Relaxed structures from a DFT study of interstitial Ir in Si (Fd-3m)

They can include metastable forms and reference structures, such as a clean host or a free molecule. Learned potentials proposed many of the starting structures, and made any amorphous part.

A periodic cell (IrSi256, charge +1, net moment 2 μB), relaxed in r2SCAN:
257
Lattice="-10.8885 10.8885 10.8885 10.8885 -10.8885 10.8885 10.8885 10.8885 -10.8885" pbc="T T T"
Si 10.889 8.171 -8.171
Si 9.523 6.815 -6.815
Si 6.806 9.53 -6.804
Si 10.893 5.46 -5.46
Si 8.167 8.17 -5.443
Si 5.443 16.332 -5.441
Si 4.083 4.082 -4.082
Si 9.48 4.13 -4.13
Si 14.982 4.094 -4.094
Si 6.795 6.815 -4.088
Si 12.248 6.804 -4.079
Si 9.528 9.528 -4.082
Si 6.804 12.25 -4.083
Si 4.082 14.97 -4.083
Si 10.826 2.785 -2.785
Si 5.443 2.72 -2.72
Si 16.324 2.73 -2.731
Si 2.722 5.445 -2.722
Si 13.619 5.435 -2.73
Si 8.149 5.461 -2.717
Si 5.439 8.171 -2.721
Si 10.89 8.167 -2.72
Si 2.72 10.89 -2.721
Si 8.166 10.888 -2.722
Si 5.444 13.61 -2.722
Si 2.722 16.333 -2.722
Si 4.081 1.361 -1.361
Si 9.525 1.361 -1.361
Ir 12.248 1.362 -1.358
Si 14.974 1.36 -1.361
Si 1.361 4.084 -1.361
Si 6.806 4.08 -1.362
Si 12.249 4.085 -1.361
Si 17.692 4.08 -1.36
Si 4.083 6.805 -1.361
Si 9.53 6.804 -1.362
Si 14.968 6.804 -1.36
Si 1.361 9.527 -1.361
Si 6.806 9.527 -1.361
Si 4.083 12.249 -1.361
Si 1.361 14.972 -1.361
Si 0 0.001 -0.001
Si 5.443 0.001 -0.001
Si 16.324 -0.009 0.009
Si 2.721 2.721 -0.001
Si 8.175 2.731 0.009
Si -0.001 5.445 0
Si 5.445 5.442 0.001
Si 10.88 5.435 0.009
Si 2.722 8.166 0
Si 8.168 8.165 0
Si 0.001 10.89 -0.001
Si 5.444 10.888 0
Si 2.721 13.61 -0.001
Si 0 16.333 0.001
Si 5.439 16.328 -0.001
Si 10.825 -0.062 0.062
Si 13.673 2.784 0.062
Si 4.082 -1.36 1.36
Si 9.48 -1.409 1.408
Si 14.982 -1.372 1.372
Si 20.415 -1.358 1.358
Si 1.36 1.361 1.362
Si 6.806 1.36 1.358
Si 12.249 1.361 1.364
Si 17.693 1.362 1.358
Si -1.361 4.082 1.36
Si 4.083 4.08 1.358
Si 9.516 4.094 1.372
Si 15.018 4.13 1.407
Si 1.361 6.806 1.361
Si 6.804 6.806 1.359
Si 12.251 6.804 1.358
Si -1.358 9.531 1.362
Si 4.082 9.528 1.361
Si 9.53 9.527 1.358
Si 1.361 12.25 1.36
Si 6.804 12.249 1.361
Si -1.36 14.971 1.361
Si 4.079 14.969 1.361
Si 1.36 17.693 1.362
Si 5.44 -2.722 2.722
Si 10.893 -2.739 2.739
Si 16.341 -2.731 2.731
Si 2.722 0 2.723
Si 8.15 0.005 2.738
Si 13.619 -0.009 2.714
Si 19.053 -0.001 2.721
Si -0.001 2.722 2.722
Si 5.445 2.723 2.72
Si 10.879 2.731 2.714
Si 16.348 2.717 2.738
Si -2.719 5.444 2.721
Si 2.72 5.439 2.717
Si 8.158 5.453 2.731
Si 13.605 5.46 2.738
Si -0.001 8.168 2.723
Si 5.443 8.167 2.719
Si 10.888 8.165 2.72
Si -2.721 10.888 2.723
Si 2.721 10.89 2.721
Si 8.171 10.889 2.717
Si 0.001 13.609 2.722
Si 5.442 13.611 2.723
Si 2.722 16.331 2.723
Si 4.08 -4.082 4.082
Si 9.522 -4.093 4.093
Si 14.969 -4.085 4.085
Si 1.36 -1.361 4.084
Si 6.795 -1.366 4.093
Si 12.248 -1.358 4.082
Si -1.362 1.361 4.083
Si 4.083 1.361 4.083
Si 9.53 1.36 4.082
Si 14.968 1.362 4.082
Si -4.074 4.088 4.093
Si 1.361 4.084 4.084
Si 6.803 4.081 4.085
Si 12.25 4.08 4.082
Si -1.359 6.804 4.082
Si 4.087 6.796 4.073
Si 9.53 6.807 4.084
Si 1.362 9.531 4.084
Si 6.815 9.522 4.073
Si 4.08 12.248 4.084
Si -1.358 12.251 4.085
Si 1.359 14.968 4.085
Si 5.452 -5.436 5.436
Si 10.889 -5.449 5.449
Si 16.329 -5.445 5.445
Si 2.722 -2.723 5.447
Si 8.166 -2.721 5.448
Si 13.611 -2.72 5.443
Si 0 0 5.444
Si 5.439 0.001 5.449
Si 10.889 0.002 5.445
Si 16.331 -0.001 5.444
Si -2.718 2.721 5.449
Si 2.722 2.723 5.444
Si 8.167 2.723 5.444
Si 13.608 2.72 5.445
Si -0.001 5.445 5.446
Si 5.443 5.441 5.445
Si 10.887 5.442 5.444
Si 2.717 8.15 5.428
Si -2.731 8.158 5.436
Si 8.169 8.167 5.445
Si -5.444 10.888 5.446
Si 5.461 10.893 5.427
Si -2.739 13.606 5.428
Si -0.009 10.879 5.453
Si 2.731 13.619 5.453
Si 9.527 -6.808 6.808
Si 6.806 -4.082 6.808
Si 12.249 -4.082 6.805
Si 4.08 -1.361 6.808
Si 9.528 -1.36 6.806
Si 14.968 -1.358 6.806
Si 1.361 1.361 6.805
Si 6.805 1.361 6.805
Si 12.249 1.361 6.807
Si -1.359 4.083 6.808
Si 4.081 4.083 6.806
Si 9.53 4.08 6.805
Si -4.085 6.804 6.808
Si 1.362 6.806 6.809
Si 6.814 6.796 6.801
Si 12.249 6.805 6.805
Si -6.806 9.53 6.808
Si -1.372 9.516 6.795
Si 4.13 9.482 6.757
Si 9.527 9.528 6.806
Si 1.36 12.25 6.803
Si 6.804 12.248 6.808
Si -4.083 12.251 6.809
Si 2.783 10.826 8.105
Si 10.889 -8.167 8.167
Si 8.165 -5.446 8.166
Si 5.442 -2.723 8.166
Si 10.888 -2.722 8.166
Si 2.721 0.001 8.167
Si 8.166 0 8.166
Si 0.001 2.721 8.167
Si 5.444 2.723 8.167
Si 10.889 2.721 8.167
Si -2.721 5.445 8.166
Si 2.72 5.444 8.168
Si 8.17 5.44 8.168
Si -5.444 8.168 8.166
Si -0.01 8.174 8.158
Si 5.459 8.151 8.171
Si 10.887 8.166 8.166
Si -8.168 10.889 8.167
Si -2.714 10.88 8.158
Si 8.167 10.89 8.167
Si 9.529 -9.527 9.527
Si 9.527 -4.084 9.528
Si 1.361 -1.359 9.527
Si 6.805 -1.361 9.528
Si -1.362 1.361 9.527
Si 4.083 1.361 9.528
Si 9.526 1.361 9.528
Si -4.083 4.083 9.528
Si 1.36 4.082 9.528
Si 6.804 4.084 9.527
Si -6.806 6.806 9.528
Si -1.359 6.806 9.529
Si 4.08 6.807 9.526
Si 9.527 6.806 9.527
Si -9.528 9.527 9.528
Si -4.083 9.531 9.529
Si 1.361 9.524 9.527
Si 6.804 9.53 9.526
Si 8.167 -8.168 10.887
Si 5.461 -5.427 10.884
Si 2.721 -2.721 10.887
Si 8.171 -2.717 10.888
Si 0.001 0.001 10.887
Si 5.444 0 10.889
Si -2.723 2.723 10.889
Si 2.721 2.722 10.888
Si 8.166 2.722 10.889
Si 0.001 5.444 10.887
Si 5.442 5.445 10.889
Si -2.74 8.15 10.884
Si -8.167 8.166 10.889
Si 2.73 8.174 10.898
Si 8.165 8.168 10.889
Si 4.082 -1.361 12.249
Si -1.361 4.083 12.249
Si 4.08 4.083 12.246
Si 1.359 6.806 12.247
Si 6.806 6.804 12.247
Si 6.815 -4.073 12.254
Si 1.361 1.361 12.25
Si 6.806 1.362 12.25
Si -4.094 6.795 12.255
Si 5.443 -2.719 13.61
Si 2.722 0 13.611
Si 0 2.723 13.611
Si 5.439 2.721 13.606
Si -2.722 5.441 13.61
Si 2.722 5.445 13.609
Si 8.167 5.444 13.607
Si 4.087 -4.074 14.981
Si 1.361 -1.361 14.971
Si 6.803 -1.358 14.971
Si -1.362 1.361 14.972
Si 4.083 1.361 14.972
Si -4.082 4.081 14.971
Si 1.361 4.084 14.971
Si 6.795 4.088 14.962
Si 2.72 -2.718 16.337
Si -0.001 0 16.332
Si -2.723 2.723 16.335
Si 2.722 2.722 16.333
Si 1.361 1.361 17.693

A periodic cell (IrSi256, charge +1, net moment 2 μB), relaxed in HSE06:
257
Lattice="-10.8781 10.8781 10.8781 10.8781 -10.8781 10.8781 10.8781 10.8781 -10.8781" pbc="T T T"
Si 10.879 8.164 -8.163
Si 8.158 10.878 -8.16
Si 9.513 6.809 -6.808
Si 6.8 9.521 -6.797
Si 10.883 5.456 -5.455
Si 8.159 8.162 -5.438
Si 5.437 10.878 -5.439
Si 4.078 4.079 -4.078
Si 9.468 4.129 -4.128
Si 14.967 4.09 -4.089
Si 6.788 6.809 -4.083
Si 12.236 6.799 -4.075
Si 9.519 9.519 -4.078
Si 6.798 12.238 -4.079
Si 4.078 14.957 -4.078
Si 10.814 2.783 -2.782
Si 5.437 2.718 -2.718
Si 16.309 2.729 -2.728
Si 2.719 5.44 -2.719
Si 13.607 5.432 -2.728
Si 8.141 5.456 -2.713
Si 5.434 8.164 -2.718
Si 10.879 8.16 -2.718
Si 2.718 10.879 -2.718
Si 8.158 10.878 -2.719
Si 5.439 13.598 -2.719
Si 2.719 16.318 -2.719
Si 4.077 1.36 -1.359
Si 9.512 1.36 -1.359
Ir 12.237 1.359 -1.359
Si 14.962 1.359 -1.359
Si 1.359 4.08 -1.359
Si 6.799 4.076 -1.36
Si 12.237 4.084 -1.359
Si 17.676 4.076 -1.358
Si 4.079 6.798 -1.359
Si 9.521 6.798 -1.36
Si 14.954 6.799 -1.358
Si 1.359 9.518 -1.359
Si 6.799 9.518 -1.359
Si 4.079 12.238 -1.359
Si 1.359 14.958 -1.359
Si 0 0.001 0
Si 5.437 0.001 -0.001
Si 16.309 -0.01 0.01
Si 2.718 2.719 0
Si 8.165 2.729 0.01
Si -0.001 5.44 0.001
Si 5.439 5.437 0.001
Si 10.868 5.432 0.01
Si 2.719 8.158 0.001
Si 8.16 8.158 0.001
Si 0 10.879 0
Si 5.439 10.878 0.001
Si 2.718 13.597 0
Si -0.001 16.318 0.001
Si 5.433 16.312 -0.001
Si 10.813 -0.064 0.065
Si 13.661 2.783 0.065
Si 4.078 -1.359 1.36
Si 9.468 -1.41 1.41
Si 14.967 -1.37 1.371
Si 20.396 -1.357 1.357
Si 1.359 1.36 1.361
Si 6.798 1.359 1.357
Si 12.237 1.36 1.366
Si 17.676 1.361 1.357
Si -1.36 4.079 1.36
Si 4.079 4.076 1.357
Si 9.507 4.09 1.371
Si 15.007 4.129 1.41
Si 1.359 6.799 1.361
Si 6.797 6.8 1.358
Si 12.238 6.799 1.357
Si -1.357 9.522 1.36
Si 4.078 9.519 1.36
Si 9.521 9.518 1.357
Si 1.359 12.238 1.359
Si 6.798 12.238 1.361
Si -1.36 14.957 1.36
Si 4.076 14.954 1.36
Si 1.359 17.676 1.361
Si 5.435 -2.719 2.72
Si 10.883 -2.736 2.737
Si 16.325 -2.728 2.729
Si 2.719 0 2.721
Si 8.141 0.006 2.737
Si 13.606 -0.01 2.713
Si -0.001 2.72 2.721
Si 5.439 2.72 2.719
Si 10.868 2.729 2.713
Si 16.333 2.714 2.737
Si -2.717 5.438 2.719
Si 2.718 5.434 2.715
Si 8.15 5.447 2.728
Si 13.591 5.456 2.737
Si -0.001 8.16 2.721
Si 5.438 8.159 2.717
Si 10.877 8.158 2.718
Si -2.719 10.878 2.721
Si 2.718 10.879 2.719
Si 8.163 10.879 2.715
Si 0.001 13.596 2.719
Si 5.437 13.598 2.721
Si 2.719 16.316 2.721
Si 4.076 -4.078 4.079
Si 9.513 -4.089 4.09
Si 14.954 -4.081 4.081
Si 1.359 -1.36 4.081
Si 6.788 -1.364 4.09
Si 12.236 -1.357 4.08
Si -1.361 1.36 4.079
Si 4.079 1.36 4.079
Si 9.521 1.359 4.08
Si 14.954 1.361 4.08
Si -4.07 4.084 4.09
Si 1.359 4.08 4.08
Si 6.797 4.077 4.081
Si 12.238 4.076 4.08
Si -1.358 6.798 4.079
Si 4.083 6.789 4.07
Si 9.52 6.8 4.081
Si 1.36 9.521 4.08
Si 6.808 9.514 4.07
Si -1.357 12.239 4.08
Si 4.076 12.237 4.08
Si 1.358 14.954 4.08
Si 5.447 -5.431 5.431
Si 10.879 -5.444 5.445
Si 16.313 -5.44 5.44
Si 2.719 -2.72 5.441
Si 8.158 -2.719 5.443
Si 13.597 -2.718 5.439
Si -0.001 0 5.439
Si 5.433 0.001 5.445
Si 10.879 0.001 5.441
Si -2.715 2.718 5.445
Si 2.719 2.72 5.439
Si 8.159 2.72 5.439
Si 13.596 2.718 5.441
Si -5.44 5.438 5.443
Si -0.001 5.439 5.441
Si 5.438 5.436 5.44
Si 10.877 5.437 5.439
Si 2.713 8.142 5.423
Si -2.729 8.15 5.431
Si 8.161 8.159 5.44
Si -5.439 10.878 5.441
Si -0.01 10.869 5.447
Si 5.455 10.884 5.423
Si -2.737 13.592 5.423
Si 2.728 13.607 5.447
Si 4.128 9.469 6.749
Si 9.518 -6.802 6.802
Si 6.799 -4.078 6.802
Si 12.237 -4.079 6.799
Si 4.076 -1.36 6.803
Si 9.518 -1.359 6.8
Si 14.954 -1.357 6.8
Si 1.359 1.36 6.799
Si 6.799 1.36 6.799
Si 12.237 1.36 6.801
Si -1.358 4.079 6.802
Si 4.078 4.079 6.8
Si 9.521 4.076 6.799
Si -4.081 6.797 6.802
Si 1.36 6.799 6.802
Si 6.808 6.789 6.795
Si 12.238 6.798 6.799
Si -6.8 9.521 6.802
Si -1.371 9.508 6.789
Si 9.518 9.519 6.8
Si -4.08 12.239 6.803
Si 1.359 12.238 6.794
Si 6.798 12.237 6.802
Si -0.01 8.166 8.15
Si 2.783 10.814 8.095
Si -2.713 10.869 8.15
Si 10.878 -8.159 8.16
Si 8.158 -5.441 8.159
Si 5.437 -2.72 8.159
Si 10.878 -2.72 8.159
Si 2.718 0.001 8.16
Si 8.157 0 8.159
Si 0 2.719 8.16
Si 5.439 2.72 8.159
Si 10.878 2.719 8.16
Si -2.719 5.439 8.159
Si 2.718 5.438 8.16
Si 8.163 5.434 8.16
Si 5.455 8.142 8.165
Si -5.44 8.16 8.159
Si 10.877 8.158 8.159
Si -8.16 10.879 8.16
Si 8.159 10.879 8.16
Si 9.52 -9.518 9.519
Si 9.517 -4.08 9.519
Si 1.359 -1.358 9.519
Si 6.798 -1.36 9.519
Si -1.361 1.36 9.519
Si 4.079 1.36 9.519
Si 9.517 1.36 9.519
Si -4.079 4.08 9.519
Si 1.359 4.078 9.519
Si 6.798 4.08 9.519
Si -6.799 6.799 9.519
Si -1.358 6.799 9.52
Si 4.076 6.799 9.518
Si 9.517 6.799 9.519
Si -9.519 9.518 9.519
Si -4.08 9.521 9.52
Si 1.359 9.513 9.519
Si 6.798 9.521 9.518
Si 8.159 -8.16 10.877
Si 5.455 -5.422 10.873
Si 2.718 -2.718 10.877
Si 8.163 -2.715 10.878
Si 0 0.001 10.878
Si 5.439 0 10.879
Si -2.721 2.72 10.879
Si 2.718 2.719 10.878
Si 8.157 2.72 10.879
Si 0.001 5.438 10.877
Si 5.437 5.44 10.879
Si -2.737 8.142 10.873
Si -8.159 8.158 10.879
Si 2.728 8.166 10.888
Si 8.158 8.16 10.879
Si 6.808 -4.069 12.243
Si 4.078 -1.359 12.238
Si 1.359 1.36 12.239
Si 6.799 1.36 12.239
Si -1.36 4.079 12.238
Si 4.076 4.079 12.235
Si -4.09 6.789 12.243
Si 1.358 6.799 12.236
Si 6.8 6.797 12.236
Si 5.438 -2.716 13.598
Si 2.719 0 13.599
Si -0.001 2.72 13.599
Si 5.434 2.718 13.593
Si -2.72 5.436 13.598
Si 2.719 5.44 13.597
Si 8.159 5.438 13.595
Si 6.788 4.084 14.948
Si 4.083 -4.069 14.968
Si 1.359 -1.36 14.957
Si 6.797 -1.357 14.957
Si -1.361 1.36 14.959
Si 4.079 1.36 14.959
Si -4.079 4.077 14.957
Si 1.359 4.08 14.957
Si 2.718 -2.715 16.323
Si -0.001 0 16.317
Si -2.721 2.72 16.319
Si 2.719 2.72 16.317
Si 1.359 1.36 17.677

A periodic cell (IrSi256, charge +1), relaxed in HSE06:
257
Lattice="-10.8781 10.8781 10.8781 10.8781 -10.8781 10.8781 10.8781 10.8781 -10.8781" pbc="T T T"
Si 9.523 9.518 -9.515
Si 10.882 8.158 -8.154
Si 8.159 10.875 -8.16
Si 6.802 9.517 -6.802
Si 6.79 14.954 -6.789
Si 8.158 8.159 -5.442
Si 13.596 8.158 -5.432
Si 5.449 10.885 -5.446
Si 10.87 10.882 -5.442
Si 5.431 16.315 -5.431
Si 14.926 4.06 -4.057
Si 6.802 6.797 -4.084
Si 12.225 6.801 -4.08
Si 4.098 9.526 -4.086
Si 9.513 9.521 -4.082
Si 6.802 12.241 -4.078
Si 4.076 14.955 -4.074
Si 5.443 2.717 -2.718
Si 2.739 5.44 -2.72
Si 8.157 5.438 -2.724
Si 13.554 5.421 -2.717
Si 5.448 8.162 -2.723
Si 10.867 8.159 -2.72
Si 2.75 10.901 -2.734
Si 8.158 10.881 -2.719
Si 5.446 13.604 -2.719
Si 2.723 16.324 -2.717
Si 4.079 1.36 -1.36
Si 17.616 3.998 -1.356
Si 1.379 4.081 -1.362
Si 6.801 4.08 -1.363
Si 4.096 6.8 -1.361
Si 9.512 6.798 -1.359
Si 1.416 9.546 -1.36
Si 6.802 9.523 -1.358
Si 12.225 9.519 -1.361
Si 4.094 12.25 -1.356
Si 1.371 14.968 -1.355
Si 12.214 4.064 -1.349
Si 14.891 6.773 -1.333
Si 0.005 -0.003 0.002
Si 5.436 0 0.001
Si 2.727 2.721 0.009
Si 8.156 2.72 -0.004
Si 13.589 2.718 0.006
Si 19.031 2.698 0
Si -0.004 5.424 0.015
Si 5.447 5.438 0.001
Si 10.862 5.435 0.005
Si 2.739 8.159 -0.001
Si 8.157 8.163 0.001
Si 13.554 8.157 0.019
Si 0.028 10.897 -0.025
Si 5.443 10.883 0.004
Si 2.73 13.605 0.002
Si 2.717 19.035 -0.001
Si 4.074 -1.359 1.359
Si 1.357 1.363 1.361
Si 6.798 1.363 1.352
Si 12.233 1.359 1.363
Si 17.669 1.35 1.364
Si 4.091 4.077 1.362
Si 9.509 4.076 1.364
Si 14.958 4.083 1.356
Si 1.378 6.802 1.358
Si 6.801 6.802 1.36
Si 12.213 6.788 1.375
Si -1.268 9.528 1.374
Si 4.089 9.522 1.366
Si 9.517 9.523 1.363
Si 1.372 12.246 1.36
Si 6.801 12.245 1.367
Si 4.087 14.964 1.365
Si 1.349 17.678 1.351
Si 2.719 0.002 2.721
Si 8.166 0.01 2.704
Si 13.6 0.003 2.718
Si -0.007 2.724 2.715
Si 5.446 2.717 2.722
Si 10.874 2.719 2.72
Si 16.315 2.722 2.717
Si -2.725 5.44 2.741
Si 2.727 5.431 2.718
Si 8.157 5.443 2.719
Si 13.589 5.433 2.722
Si 0.034 8.143 2.744
Si 5.443 8.157 2.722
Si 10.866 8.161 2.729
Si 2.724 10.88 2.721
Si 8.156 10.883 2.725
Si -0.005 13.594 2.715
Si 5.443 13.607 2.731
Si 2.702 16.314 2.706
Si 1.36 -1.353 4.086
Si 12.242 -1.354 4.076
Si 6.803 -1.347 4.052
Si -1.366 1.364 4.075
Si 4.08 1.36 4.079
Si 9.518 1.362 4.078
Si 14.959 1.362 4.077
Si 1.357 4.079 4.076
Si 6.799 4.087 4.077
Si 12.233 4.077 4.081
Si -1.356 6.799 4.088
Si 4.079 6.8 4.079
Si 9.512 6.799 4.085
Si 14.916 6.789 4.115
Si -4.08 9.513 4.081
Si 1.378 9.52 4.094
Si 6.8 9.518 4.081
Si 12.226 9.52 4.087
Si -1.364 12.23 4.072
Si 4.082 12.242 4.083
Si 1.352 14.955 4.076
Si -1.362 17.678 4.076
Si 4.049 17.683 4.062
Si 10.906 -5.413 5.42
Si 8.187 -2.699 5.382
Si 13.628 -2.705 5.416
Si 5.463 0.01 5.429
Si 10.875 0.001 5.438
Si -2.719 2.721 5.442
Si 2.719 2.718 5.437
Si 8.166 2.735 5.429
Si 13.6 2.721 5.436
Si 0.005 5.437 5.442
Si 5.436 5.438 5.439
Si 10.879 5.444 5.439
Si -2.722 8.155 5.443
Si 2.731 8.157 5.449
Si 8.155 8.159 5.443
Si -5.437 10.879 5.439
Si -0.008 10.871 5.436
Si 5.442 10.878 5.438
Si 10.87 10.882 5.446
Si -2.722 13.593 5.435
Si 2.704 13.589 5.436
Si -5.435 16.314 5.434
Si -0.006 16.317 5.434
Si 5.359 16.307 5.435
Si 13.575 8.164 5.461
Si 6.845 -4.117 6.666
Si 12.295 -4.079 6.771
Si 9.516 -1.363 6.802
Si 4.108 -1.35 6.789
Si 1.36 1.354 6.792
Si 6.803 1.388 6.786
Si 12.242 1.363 6.793
Si -1.355 4.076 6.799
Si 4.074 4.081 6.798
Si 9.523 4.086 6.798
Si -4.079 6.792 6.801
Si 1.361 6.8 6.801
Si 6.795 6.798 6.798
Si 12.226 6.8 6.813
Si -6.791 9.512 6.799
Si -1.364 9.514 6.801
Si 4.087 9.518 6.805
Si 9.514 9.517 6.803
Si -4.078 12.236 6.799
Si 1.348 12.23 6.798
Si 6.798 12.236 6.805
Si -6.789 14.951 6.796
Si -1.361 14.955 6.795
Si 8.015 -5.643 8.011
Si 10.972 -2.672 8.111
Si 8.187 0.058 8.138
Si 5.366 -2.757 8.197
Si 2.718 -0.007 8.159
Si 0.004 2.715 8.159
Si 5.433 2.723 8.159
Si 10.9 2.738 8.153
Si -2.716 5.435 8.158
Si 2.718 5.44 8.16
Si 8.157 5.439 8.155
Si -5.434 8.155 8.16
Si -0.008 8.15 8.158
Si 5.444 8.158 8.162
Si 10.87 8.159 8.167
Si -8.147 10.869 8.16
Si -2.723 10.875 8.159
Si 2.697 10.856 8.154
Si 8.156 10.875 8.162
Si 5.386 13.54 8.162
Si -0.012 13.589 8.156
Ir 7.52 -3.544 8.984
Si 9.676 -4.035 9.471
Si -1.362 1.363 9.518
Si 4.049 1.377 9.512
Si 9.54 1.392 9.512
Si -4.077 4.083 9.52
Si 1.349 4.088 9.518
Si 6.798 4.08 9.515
Si -6.796 6.802 9.52
Si -1.368 6.798 9.519
Si 4.082 6.798 9.516
Si 9.51 6.798 9.519
Si -9.517 9.516 9.518
Si -4.083 9.52 9.519
Si 1.348 9.505 9.518
Si 6.799 9.517 9.525
Si -1.366 12.233 9.518
Si 4.038 12.203 9.528
Si 9.522 12.23 9.519
Si 6.844 -1.226 9.555
Si 5.443 -5.428 10.867
Si -0.006 0.006 10.879
Si 5.359 0.005 10.889
Si -2.72 2.722 10.879
Si 2.702 2.734 10.881
Si 8.155 2.719 10.874
Si -5.436 5.442 10.878
Si -0.009 5.444 10.88
Si 5.442 5.44 10.875
Si 10.87 5.437 10.874
Si -2.722 8.163 10.878
Si 2.723 8.156 10.872
Si 8.162 8.159 10.883
Si 0.001 10.878 10.874
Si 5.431 10.87 10.88
Si 8.014 -2.571 11.083
Si 9.49 -6.8 12.239
Si 6.797 1.338 12.218
Si 1.352 1.363 12.24
Si -1.364 4.081 12.241
Si 4.087 4.075 12.232
Si 9.514 4.077 12.237
Si -4.081 6.803 12.237
Si 1.371 6.794 12.227
Si 6.802 6.798 12.235
Si -1.355 9.52 12.232
Si 4.076 9.513 12.24
Si 6.738 -4.083 12.319
Si 4.048 -1.382 12.258
Si 2.704 0.004 13.606
Si 8.16 -0.018 13.582
Si -0.005 2.724 13.602
Si 5.443 2.708 13.589
Si -2.723 5.444 13.599
Si 2.73 5.438 13.59
Si 8.158 5.438 13.596
Si -5.445 8.158 13.594
Si 0.022 8.165 13.579
Si 5.446 8.158 13.591
Si 5.386 -2.723 13.656
Si 1.372 4.079 14.949
Si -1.338 6.805 14.925
Si 4.094 6.796 14.945
Si -1.364 1.368 14.965
Si 4.082 1.356 14.954
Si -4.081 4.1 14.98
Si 6.801 4.073 14.951
Si -2.718 2.735 16.336
Si 2.724 2.718 16.316
Si 1.378 1.345 17.675
Si -1.267 4.065 17.668
Si 0.035 2.696 19.052
